Relaxed structures from a DFT study of interstitial Ni at the Lomer edge dislocation in Si (Fd-3m)

They can include metastable forms and reference structures, such as a clean host or a free molecule. Learned potentials proposed many of the starting structures, and made any amorphous part.

The defect in the dipole's cell (NiSi560, charge -2), relaxed in r2SCAN:
561
Lattice="19.118 -19.3038 -1.9265 19.1181 19.3038 1.9234 0 0 15.3992" pbc="T T T"
Si 19.236 -17.211 0.024
Si 17.402 -15.836 0.002
Si 21.244 -15.843 0.004
Si 15.896 -11.681 -0.002
Si 19.633 -11.737 -0.003
Si 23.477 -11.73 -0.004
Si 12.127 -11.559 -0.002
Si 25.454 -10.368 -0.004
Si 10.193 -10.295 -0.002
Si 14.05 -10.295 -0.002
Si 17.785 -10.319 -0.003
Si 21.557 -10.345 -0.005
Si 8.271 -6.472 -0.001
Si 12.117 -6.471 -0.001
Si 15.83 -6.307 -0.002
Si 19.533 -6.196 -0.005
Si 23.39 -6.173 -0.006
Si 27.327 -6.051 -0.004
Si 31.225 -6.065 -0.001
Si 10.194 -5.238 -0.001
Si 6.487 -5.022 -0.001
Si 13.901 -5.02 -0.001
Si 17.584 -4.813 -0.004
Si 21.395 -4.804 -0.005
Si 33.277 -4.775 0
Si 25.276 -4.744 -0.005
Si 29.274 -4.586 -0.002
Ni 34.07 -1.58 -0.025
Si 9.014 -1.245 -0.001
Si 11.396 -1.242 0
Si 5.432 -0.764 0
Si 14.988 -0.762 -0.003
Si 1.588 -0.714 -0.001
Si 18.85 -0.712 -0.003
Si 22.716 -0.678 -0.005
Si 31.905 -0.679 -0.003
Si 26.66 -0.553 -0.003
Si 36.121 -0.559 -0.002
Si 18.848 -18.586 1.921
Si 17.587 -14.482 1.926
Si 21.411 -14.482 1.93
Si 19.538 -13.103 1.924
Si 23.409 -13.128 1.924
Si 15.829 -12.993 1.924
Si 10.193 -9.013 1.923
Si 14.051 -9.009 1.923
Si 17.785 -8.982 1.922
Si 21.554 -8.956 1.921
Si 25.446 -8.937 1.922
Si 29.301 -8.932 1.927
Si 8.26 -7.749 1.924
Si 12.126 -7.747 1.923
Si 15.895 -7.621 1.923
Si 19.631 -7.563 1.92
Si 23.471 -7.571 1.921
Si 27.369 -7.489 1.924
Si 10.198 -3.991 1.924
Si 6.584 -3.72 1.924
Si 13.812 -3.718 1.925
Si 17.394 -3.457 1.92
Si 21.209 -3.435 1.919
Si 25.14 -3.347 1.92
Si 33.399 -3.311 1.86
Si 29.242 -3.14 1.938
Si 8.508 -2.477 1.923
Si 11.888 -2.477 1.926
Si 4.986 -2.096 1.924
Si 15.412 -2.096 1.923
Si 19.205 -2.054 1.923
Si 23.052 -2.027 1.922
Si 35.576 -1.961 1.865
Si 27.029 -1.905 1.924
Si 31.454 -1.938 1.942
Si 7.952 1.898 1.925
Si 12.454 1.897 1.925
Si 3.954 2.027 1.926
Si 16.444 2.027 1.926
Si 20.297 2.056 1.923
Si 24.093 2.097 1.923
Si 34.543 2.096 1.925
Si 27.633 2.46 1.909
Si 31.019 2.468 1.926
Si 10.205 3.113 1.926
Si 6.058 3.346 1.924
Si 14.347 3.347 1.928
Si 18.288 3.438 1.927
Si 22.109 3.459 1.926
Si 25.706 3.706 1.916
Si 32.939 3.715 1.922
Si 29.322 3.977 1.917
Si 8.26 7.483 1.923
Si 12.127 7.484 1.925
Si 16.028 7.573 1.927
Si 19.869 7.566 1.926
Si 23.607 7.62 1.923
Si 27.378 7.742 1.922
Si 10.194 8.927 1.925
Si 14.051 8.937 1.926
Si 17.946 8.961 1.927
Si 21.717 8.984 1.924
Si 25.453 9.006 1.923
Si 23.674 12.997 1.923
Si 16.087 13.142 1.926
Si 19.961 13.115 1.924
Si 18.092 14.503 1.924
Si 21.918 14.491 1.923
Si 19.202 -17.246 3.847
Si 21.22 -15.863 3.846
Si 17.388 -15.845 3.845
Si 15.895 -11.68 3.849
Si 19.632 -11.737 3.848
Si 23.477 -11.729 3.848
Si 12.125 -11.561 3.847
Si 25.454 -10.368 3.848
Si 14.049 -10.295 3.848
Si 17.785 -10.318 3.848
Si 21.557 -10.345 3.846
Si 8.273 -6.473 3.849
Si 12.118 -6.471 3.849
Si 15.831 -6.306 3.848
Si 19.536 -6.195 3.845
Si 23.394 -6.171 3.845
Si 31.27 -6.026 3.839
Si 10.195 -5.239 3.849
Si 6.489 -5.023 3.849
Si 13.902 -5.021 3.849
Si 17.585 -4.813 3.846
Si 21.398 -4.804 3.845
Si 25.283 -4.742 3.846
Si 33.34 -4.71 3.823
Si 9.008 -1.244 3.849
Si 5.412 -0.763 3.849
Si 14.987 -0.763 3.848
Si 1.536 -0.706 3.847
Si 18.849 -0.712 3.847
Si 22.711 -0.677 3.846
Si 35.894 -0.662 3.829
Si 26.649 -0.551 3.847
Si 31.941 -0.559 3.837
Si 7.551 0.546 3.849
Si 3.605 0.671 3.848
Si 20.654 0.715 3.849
Si 24.515 0.764 3.85
Si 34.083 0.763 3.841
Si 28.115 1.236 3.844
Si 30.498 1.239 3.849
Si 6.18 4.744 3.85
Si 25.607 5.013 3.842
Si 33.021 5.02 3.845
Si 29.314 5.228 3.842
Si 8.24 6.038 3.85
Si 23.676 6.302 3.846
Si 27.391 6.463 3.845
Si 31.234 6.466 3.845
Si 21.716 10.323 3.848
Si 25.453 10.293 3.847
Si 16.023 11.74 3.85
Si 19.869 11.745 3.849
Si 23.608 11.682 3.847
Si 22.112 15.849 3.848
Si 18.267 15.885 3.837
Si 20.298 17.254 3.845
Si 27.335 -6.052 3.852
Si 29.288 -4.592 3.856
Si 11.392 -1.24 3.85
Si 12.852 0.549 3.85
Si 16.79 0.679 3.852
Si 10.2 4.576 3.85
Si 14.216 4.744 3.852
Si 18.103 4.808 3.851
Si 21.917 4.815 3.85
Si 12.159 6.041 3.852
Si 16.106 6.173 3.853
Si 19.966 6.199 3.851
Si 14.045 10.374 3.851
Si 17.943 10.354 3.851
Si 12.113 11.814 3.856
Si 18.847 -18.588 5.772
Si 17.579 -14.488 5.771
Si 21.4 -14.493 5.771
Si 19.532 -13.108 5.771
Si 23.401 -13.136 5.77
Si 15.826 -12.995 5.772
Si 10.194 -9.014 5.774
Si 14.051 -9.009 5.773
Si 17.786 -8.981 5.772
Si 21.556 -8.954 5.77
Si 25.449 -8.936 5.773
Si 29.312 -8.921 5.771
Si 8.26 -7.749 5.774
Si 12.126 -7.747 5.773
Si 15.895 -7.621 5.773
Si 19.633 -7.562 5.77
Si 23.474 -7.57 5.771
Si 27.372 -7.489 5.775
Si 10.198 -3.991 5.774
Si 6.584 -3.72 5.774
Si 13.812 -3.717 5.774
Si 17.397 -3.457 5.77
Si 21.215 -3.435 5.769
Si 25.156 -3.343 5.769
Si 33.459 -3.334 5.769
Si 29.299 -3.115 5.77
Si 8.508 -2.477 5.773
Si 11.887 -2.476 5.775
Si 4.985 -2.097 5.774
Si 15.413 -2.096 5.773
Si 19.208 -2.053 5.773
Si 23.059 -2.026 5.771
Si 35.562 -2.013 5.763
Si 27.051 -1.898 5.772
Si 31.555 -1.897 5.77
Si 7.946 1.897 5.774
Si 12.452 1.897 5.775
Si 3.942 2.024 5.774
Si 16.443 2.027 5.776
Si 20.293 2.056 5.774
Si 24.087 2.098 5.773
Si 34.517 2.095 5.768
Si 27.617 2.472 5.769
Si 30.998 2.474 5.773
Si 10.202 3.113 5.775
Si 6.05 3.344 5.773
Si 14.346 3.347 5.778
Si 18.286 3.439 5.778
Si 22.105 3.46 5.776
Si 25.692 3.715 5.771
Si 32.921 3.719 5.771
Si 29.307 3.987 5.771
Si 8.259 7.482 5.776
Si 12.127 7.484 5.776
Si 16.028 7.574 5.777
Si 19.868 7.567 5.776
Si 23.608 7.619 5.771
Si 27.378 7.741 5.77
Si 10.193 8.925 5.778
Si 14.052 8.938 5.776
Si 17.945 8.962 5.776
Si 21.717 8.984 5.773
Si 25.453 9.005 5.772
Si 29.31 9.008 5.771
Si 23.677 12.996 5.772
Si 16.1 13.148 5.769
Si 19.965 13.118 5.771
Si 18.1 14.51 5.765
Si 21.923 14.491 5.772
Si 19.203 -17.244 7.696
Si 21.22 -15.863 7.694
Si 17.388 -15.845 7.696
Si 15.895 -11.68 7.696
Si 19.633 -11.737 7.693
Si 23.476 -11.731 7.692
Si 12.125 -11.56 7.699
Si 25.453 -10.371 7.693
Si 14.049 -10.295 7.698
Si 17.785 -10.318 7.696
Si 21.557 -10.345 7.693
Si 8.273 -6.472 7.699
Si 12.118 -6.471 7.698
Si 15.831 -6.306 7.697
Si 19.537 -6.194 7.694
Si 23.397 -6.169 7.694
Si 27.345 -6.041 7.695
Si 31.269 -6.032 7.698
Si 10.195 -5.239 7.699
Si 6.489 -5.023 7.698
Si 13.902 -5.02 7.699
Si 17.586 -4.813 7.695
Si 21.4 -4.803 7.695
Si 25.288 -4.74 7.694
Si 33.33 -4.732 7.699
Si 29.305 -4.575 7.697
Si 9.008 -1.244 7.698
Si 11.391 -1.24 7.7
Si 5.411 -0.764 7.699
Si 14.987 -0.762 7.697
Si 1.537 -0.708 7.699
Si 18.849 -0.712 7.697
Si 22.712 -0.676 7.695
Si 35.902 -0.666 7.696
Si 26.651 -0.55 7.696
Si 31.954 -0.549 7.697
Si 7.549 0.545 7.698
Si 12.851 0.549 7.7
Si 3.603 0.67 7.698
Si 16.79 0.679 7.701
Si 20.654 0.716 7.699
Si 24.515 0.765 7.699
Si 34.092 0.766 7.696
Si 28.113 1.238 7.696
Si 30.497 1.241 7.697
Si 10.198 4.575 7.7
Si 6.176 4.741 7.698
Si 14.215 4.745 7.702
Si 18.102 4.809 7.702
Si 21.914 4.816 7.7
Si 25.601 5.018 7.697
Si 33.015 5.021 7.696
Si 29.308 5.234 7.697
Si 8.237 6.037 7.7
Si 12.158 6.041 7.702
Si 16.105 6.175 7.703
Si 19.964 6.201 7.702
Si 23.671 6.307 7.698
Si 27.386 6.467 7.697
Si 31.23 6.468 7.696
Si 21.717 10.323 7.698
Si 25.454 10.291 7.698
Si 14.05 10.377 7.7
Si 17.944 10.357 7.7
Si 16.026 11.746 7.697
Si 19.871 11.748 7.697
Si 23.61 11.681 7.697
Si 12.13 11.832 7.696
Si 22.114 15.847 7.698
Si 18.284 15.874 7.695
Si 20.303 17.253 7.696
Si 18.85 -18.585 9.62
Si 17.588 -14.481 9.616
Si 21.41 -14.483 9.612
Si 19.538 -13.103 9.617
Si 23.408 -13.13 9.616
Si 15.829 -12.993 9.621
Si 10.194 -9.013 9.624
Si 14.052 -9.009 9.622
Si 17.786 -8.982 9.621
Si 21.555 -8.956 9.618
Si 25.448 -8.938 9.616
Si 29.313 -8.921 9.624
Si 8.26 -7.749 9.624
Si 12.126 -7.747 9.623
Si 15.896 -7.621 9.622
Si 19.632 -7.563 9.619
Si 23.473 -7.572 9.618
Si 27.371 -7.49 9.617
Si 10.198 -3.991 9.624
Si 6.584 -3.72 9.623
Si 13.812 -3.717 9.624
Si 17.397 -3.457 9.62
Si 21.215 -3.434 9.619
Si 25.156 -3.344 9.618
Si 33.46 -3.333 9.63
Si 29.299 -3.115 9.623
Si 8.508 -2.478 9.623
Si 11.887 -2.476 9.625
Si 4.985 -2.097 9.624
Si 15.414 -2.096 9.622
Si 19.208 -2.053 9.622
Si 23.059 -2.025 9.62
Si 35.564 -2.012 9.629
Si 27.051 -1.898 9.621
Si 31.556 -1.897 9.625
Si 7.946 1.896 9.623
Si 12.452 1.897 9.625
Si 3.942 2.023 9.622
Si 16.443 2.028 9.625
Si 20.293 2.057 9.623
Si 24.087 2.098 9.623
Si 34.517 2.095 9.624
Si 27.617 2.472 9.622
Si 30.998 2.474 9.622
Si 10.202 3.112 9.624
Si 6.05 3.342 9.621
Si 14.346 3.346 9.627
Si 18.286 3.439 9.627
Si 22.105 3.46 9.626
Si 25.692 3.715 9.622
Si 32.921 3.719 9.622
Si 29.307 3.987 9.623
Si 8.263 7.486 9.622
Si 12.129 7.486 9.625
Si 16.029 7.576 9.627
Si 19.867 7.569 9.626
Si 23.607 7.62 9.625
Si 27.378 7.741 9.624
Si 10.2 8.932 9.624
Si 14.053 8.941 9.626
Si 17.945 8.965 9.627
Si 21.717 8.986 9.624
Si 25.453 9.006 9.624
Si 29.31 9.008 9.622
Si 23.677 12.996 9.622
Si 16.102 13.143 9.626
Si 19.968 13.114 9.624
Si 18.104 14.505 9.624
Si 21.923 14.49 9.623
Si 19.236 -17.212 11.52
Si 17.403 -15.835 11.54
Si 21.244 -15.844 11.537
Si 15.896 -11.681 11.547
Si 19.633 -11.738 11.544
Si 23.476 -11.731 11.543
Si 12.127 -11.559 11.548
Si 25.454 -10.369 11.543
Si 10.193 -10.295 11.549
Si 14.05 -10.295 11.547
Si 17.785 -10.319 11.546
Si 21.557 -10.345 11.543
Si 8.273 -6.472 11.549
Si 12.118 -6.471 11.548
Si 15.831 -6.307 11.547
Si 19.536 -6.195 11.544
Si 23.394 -6.171 11.542
Si 27.335 -6.053 11.538
Si 10.195 -5.238 11.549
Si 6.489 -5.022 11.549
Si 13.902 -5.021 11.548
Si 17.585 -4.813 11.545
Si 21.398 -4.804 11.544
Si 25.282 -4.743 11.543
Si 29.287 -4.593 11.538
Si 9.008 -1.244 11.548
Si 11.392 -1.24 11.55
Si 5.413 -0.763 11.549
Si 14.987 -0.763 11.547
Si 18.848 -0.712 11.547
Si 22.711 -0.677 11.544
Si 26.649 -0.55 11.545
Si 7.551 0.546 11.548
Si 12.852 0.549 11.549
Si 3.605 0.671 11.548
Si 20.653 0.715 11.548
Si 24.514 0.764 11.547
Si 28.115 1.235 11.548
Si 30.498 1.239 11.546
Si 10.2 4.576 11.548
Si 6.179 4.743 11.544
Si 33.021 5.021 11.547
Si 8.239 6.038 11.546
Si 12.159 6.041 11.55
Si 23.676 6.303 11.55
Si 27.39 6.463 11.55
Si 31.233 6.467 11.547
Si 21.716 10.324 11.55
Si 25.453 10.293 11.548
Si 23.609 11.682 11.548
Si 22.114 15.847 11.549
Si 20.303 17.253 11.549
Si 31.272 -6.023 11.559
Si 33.344 -4.706 11.577
Si 1.537 -0.706 11.551
Si 35.898 -0.659 11.56
Si 31.942 -0.559 11.558
Si 16.79 0.679 11.55
Si 34.084 0.762 11.55
Si 14.217 4.744 11.551
Si 18.103 4.809 11.551
Si 21.916 4.816 11.55
Si 25.607 5.013 11.551
Si 29.314 5.228 11.551
Si 16.106 6.175 11.552
Si 19.966 6.2 11.551
Si 14.05 10.377 11.552
Si 17.944 10.357 11.553
Si 16.026 11.746 11.555
Si 19.87 11.748 11.552
Si 12.13 11.834 11.556
Si 18.285 15.874 11.552
Si 18.984 -18.51 13.472
Si 17.587 -14.485 13.471
Si 21.408 -14.484 13.471
Si 19.537 -13.103 13.47
Si 23.408 -13.13 13.47
Si 15.829 -12.995 13.472
Si 10.194 -9.013 13.473
Si 14.052 -9.009 13.472
Si 17.786 -8.983 13.471
Si 21.554 -8.956 13.468
Si 25.447 -8.937 13.468
Si 29.302 -8.932 13.467
Si 8.26 -7.748 13.474
Si 12.126 -7.747 13.473
Si 15.895 -7.621 13.472
Si 19.631 -7.563 13.469
Si 23.471 -7.571 13.468
Si 27.369 -7.489 13.469
Si 10.198 -3.991 13.474
Si 6.584 -3.72 13.473
Si 13.813 -3.718 13.473
Si 17.394 -3.457 13.47
Si 21.209 -3.436 13.469
Si 25.138 -3.348 13.468
Si 33.396 -3.308 13.544
Si 29.24 -3.141 13.455
Si 8.509 -2.477 13.473
Si 11.888 -2.477 13.474
Si 4.987 -2.096 13.475
Si 15.412 -2.096 13.472
Si 19.205 -2.054 13.472
Si 23.051 -2.027 13.469
Si 35.586 -1.955 13.524
Si 27.028 -1.905 13.469
Si 31.451 -1.939 13.453
Si 7.953 1.897 13.472
Si 12.454 1.897 13.474
Si 3.954 2.027 13.47
Si 16.444 2.028 13.475
Si 20.296 2.056 13.473
Si 24.093 2.097 13.474
Si 34.545 2.098 13.465
Si 27.633 2.461 13.482
Si 31.019 2.467 13.469
Si 10.205 3.113 13.473
Si 6.058 3.346 13.47
Si 14.348 3.346 13.477
Si 18.288 3.438 13.477
Si 22.109 3.459 13.475
Si 25.705 3.706 13.477
Si 32.939 3.716 13.471
Si 29.322 3.977 13.477
Si 8.259 7.481 13.47
Si 12.128 7.484 13.474
Si 16.028 7.574 13.476
Si 19.868 7.567 13.476
Si 23.607 7.62 13.473
Si 27.378 7.743 13.473
Si 10.193 8.925 13.471
Si 14.052 8.938 13.476
Si 17.946 8.962 13.477
Si 21.717 8.985 13.474
Si 25.453 9.006 13.473
Si 23.677 12.996 13.473
Si 16.101 13.149 13.482
Si 19.966 13.118 13.478
Si 18.101 14.51 13.482
Si 21.924 14.491 13.474
Si 7.562 0.548 15.398
Si 12.853 0.549 15.399
Si 3.634 0.675 15.398
Si 16.791 0.679 15.4
Si 20.657 0.714 15.398
Si 24.522 0.763 15.398
Si 34.201 0.775 15.393
Si 28.161 1.21 15.395
Si 30.573 1.222 15.397
Si 10.2 4.575 15.399
Si 6.18 4.743 15.397
Si 14.216 4.744 15.401
Si 18.103 4.808 15.401
Si 21.917 4.815 15.4
Si 25.605 5.016 15.396
Si 33.02 5.019 15.396
Si 29.315 5.232 15.396
Si 8.24 6.038 15.397
Si 12.158 6.04 15.4
Si 16.106 6.173 15.402
Si 19.967 6.199 15.401
Si 23.674 6.304 15.398
Si 27.39 6.464 15.397
Si 31.235 6.468 15.396
Si 21.716 10.323 15.399
Si 25.453 10.293 15.398
Si 14.046 10.374 15.401
Si 17.943 10.354 15.402
Si 16.023 11.74 15.402
Si 19.869 11.745 15.399
Si 23.608 11.682 15.398
Si 12.114 11.815 15.396
Si 22.113 15.85 15.399
Si 18.27 15.884 15.411
Si 20.299 17.254 15.399
